Relaxed surfaces of N2MoSc (P63/mmc)

Miller indices refer to the conventional cell with roughly a = 3.0 Å, c = 10.8 Å. A slab's termination, or an adsorbate's site, needn't be the most stable one. Unless it was free, the lattice is the bulk crystal's, which may come from another functional.

A (10-12) slab (10 Mo, 20 N and 10 Sc atoms), relaxed in r2SCAN with the first 14 atoms held:
40
Lattice="3.0275 0 0 0 11.7589 0 0 0 27.0228" pbc="T T F"
N 0 6.686 11.361
Mo 1.514 5.117 11.556
N 0 0.417 12.144
N 1.514 3.157 12.533
Mo 0 10.217 13.12
N 1.514 8.647 13.315
Sc 1.514 1.203 13.511
Sc 0 7.082 13.511
N 1.514 5.517 13.708
Mo 0 3.947 13.903
N 1.514 11.007 14.49
N 0 1.988 14.879
Mo 1.514 9.047 15.467
N 0 7.478 15.662
N 0 2.452 7.683
Sc 1.514 3.544 8.594
N 1.514 11.083 8.648
Mo 0 0.867 8.668
Sc 0 9.48 8.7
N 1.514 7.934 8.856
Mo 0 6.451 9.367
N 1.514 1.597 9.89
N 0 4.404 10.143
Mo 1.514 11.38 10.825
N 0 9.838 10.923
Sc 0 2.446 11.128
Sc 1.514 8.252 11.051
Sc 0 11.718 15.895
Sc 1.514 5.912 15.972
N 0 4.326 16.1
Mo 1.514 2.784 16.198
N 0 9.76 16.88
N 1.514 0.808 17.133
Mo 0 7.713 17.655
N 1.514 6.23 18.167
Sc 0 4.684 18.322
Mo 0 1.538 18.354
N 1.514 3.081 18.375
Sc 1.514 10.62 18.429
N 0 11.712 19.34
